Relaxed structures from a DFT study of these cases:
- tricarbonyl(trimethylenemethane)ruthenium adsorbed on a full inhibitor layer of iodoethane (bound by EtI → C2H5* + I*; 2.7 per nm²) on bare Cu(111)
- the reaction Ru(tmm)(CO)3 → Ru(tmm)(CO)2* + CO* (Ru(tmm)(CO)3 = tricarbonyl(trimethylenemethane)ruthenium) at a full inhibitor layer of iodoethane (bound by EtI → C2H5* + I*; 2.7 per nm²) on bare Cu(111)
- tricarbonyl(trimethylenemethane)ruthenium adsorbed on a full inhibitor layer of iodoethane (bound by EtI → C2H5* + I*; 2.7 per nm²), less one molecule per cell, on bare Cu(111)
- the reaction Ru(tmm)(CO)3 → Ru(tmm)(CO)2* + CO* (Ru(tmm)(CO)3 = tricarbonyl(trimethylenemethane)ruthenium) at a full inhibitor layer of iodoethane (bound by EtI → C2H5* + I*; 2.7 per nm²), less one molecule per cell, on bare Cu(111)

They can include metastable forms and reference structures, such as a clean host or a free molecule. Learned potentials proposed many of the starting structures, and made any amorphous part.

A slab (C6Cu108H15I3), relaxed in r2SCAN+rVV10 with the first 54 atoms held:
132
Lattice="13.0813 0 0 -6.5407 11.3288 0 0 0 22.5" pbc="T T F"
Cu 2.907 0 6
Cu 7.267 0 6
Cu 11.628 0 6
Cu 0.727 1.259 6
Cu 5.087 1.259 6
Cu 9.448 1.259 6
Cu -1.454 2.518 6
Cu 2.907 2.518 6
Cu 7.267 2.518 6
Cu 0.727 3.776 6
Cu 5.087 3.776 6
Cu 9.448 3.776 6
Cu -1.454 5.035 6
Cu 2.907 5.035 6
Cu 7.267 5.035 6
Cu -3.634 6.294 6
Cu 0.727 6.294 6
Cu 5.087 6.294 6
Cu -1.454 7.553 6
Cu 2.907 7.553 6
Cu 7.267 7.553 6
Cu -3.634 8.811 6
Cu 0.727 8.811 6
Cu 5.087 8.811 6
Cu -5.814 10.07 6
Cu -1.453 10.07 6
Cu 2.907 10.07 6
Cu 1.454 0 8.056
Cu 5.814 0 8.056
Cu 10.174 0 8.056
Cu -0.727 1.259 8.056
Cu 3.634 1.259 8.056
Cu 7.994 1.259 8.056
Cu 1.454 2.518 8.056
Cu 5.814 2.518 8.056
Cu 10.174 2.518 8.056
Cu -0.727 3.776 8.056
Cu 3.634 3.776 8.056
Cu 7.994 3.776 8.056
Cu -2.907 5.035 8.056
Cu 1.454 5.035 8.056
Cu 5.814 5.035 8.056
Cu -0.727 6.294 8.056
Cu 3.634 6.294 8.056
Cu 7.994 6.294 8.056
Cu -2.907 7.553 8.056
Cu 1.454 7.553 8.056
Cu 5.814 7.553 8.056
Cu -5.087 8.811 8.056
Cu -0.727 8.811 8.056
Cu 3.634 8.811 8.056
Cu -2.907 10.07 8.056
Cu 1.454 10.07 8.056
Cu 5.814 10.07 8.056
Cu 2.189 1.249 10.113
Cu 6.528 1.245 10.091
Cu 10.908 1.227 10.094
Cu -0.002 2.519 10.086
Cu 8.713 2.507 10.079
Cu 2.168 3.764 10.082
Cu 6.524 3.77 10.099
Cu 10.891 3.762 10.076
Cu 0.003 5.023 10.13
Cu 4.345 5.027 10.107
Cu 8.699 5.024 10.107
Cu -2.181 6.279 10.074
Cu 2.172 6.274 10.111
Cu 6.53 6.269 10.088
Cu -0.002 7.548 10.089
Cu -4.359 7.553 10.101
Cu -2.196 8.816 10.135
Cu 2.176 8.804 10.114
Cu 6.522 8.802 10.118
Cu -4.366 10.058 10.074
Cu -0.003 10.056 10.115
Cu 4.349 10.056 10.082
Cu -2.187 11.319 10.101
Cu 2.171 11.304 10.127
Cu 6.529 11.291 10.111
Cu 4.349 2.513 10.153
Cu 4.351 7.546 10.151
Cu 0.675 1.237 12.07
Cu 5.059 1.27 12.147
Cu 9.454 1.292 12.092
Cu 7.294 2.509 12.094
Cu 11.614 2.504 12.107
Cu 9.461 3.766 12.125
Cu -1.486 5.002 12.118
Cu 2.883 4.977 12.13
Cu -3.628 6.288 12.107
Cu 0.657 6.265 12.144
Cu -1.502 7.526 12.096
Cu 7.248 7.526 12.079
Cu 0.716 8.809 12.141
Cu -1.457 10.036 12.15
Cu -3.659 11.314 12.125
Cu 7.314 0.011 12.151
Cu 2.838 2.527 12.209
Cu 0.707 3.732 12.186
Cu 5.102 3.756 12.151
Cu 7.319 5.026 12.168
Cu 5.076 6.305 12.153
Cu 2.894 7.507 12.154
Cu -3.679 8.83 12.219
Cu 5.065 8.852 12.2
Cu -5.78 10.036 12.165
Cu 2.94 10.063 12.17
Cu 5.088 11.303 12.182
C 2.103 3.692 13.922
C -4.406 9.993 13.932
C 4.346 10.102 13.933
H 1.06 3.963 14.174
H 2.671 4.599 14.185
H 3.278 10.214 14.2
H -5.443 10.282 14.186
H -3.823 10.895 14.18
H 4.776 11.086 14.201
I 5.869 5 14.395
I 1.344 7.487 14.391
I -0.668 11.316 14.372
H 3.559 2.243 14.714
H 4.5 8.06 14.714
H -2.941 8.568 14.739
H 6.029 8.923 14.72
H 1.882 1.69 14.77
H -4.6 7.978 14.777
C 2.527 2.566 14.874
C -3.981 8.871 14.892
C 4.952 9.042 14.862
H 2.455 2.909 15.913
H -4.07 9.209 15.932
H 4.789 9.319 15.91
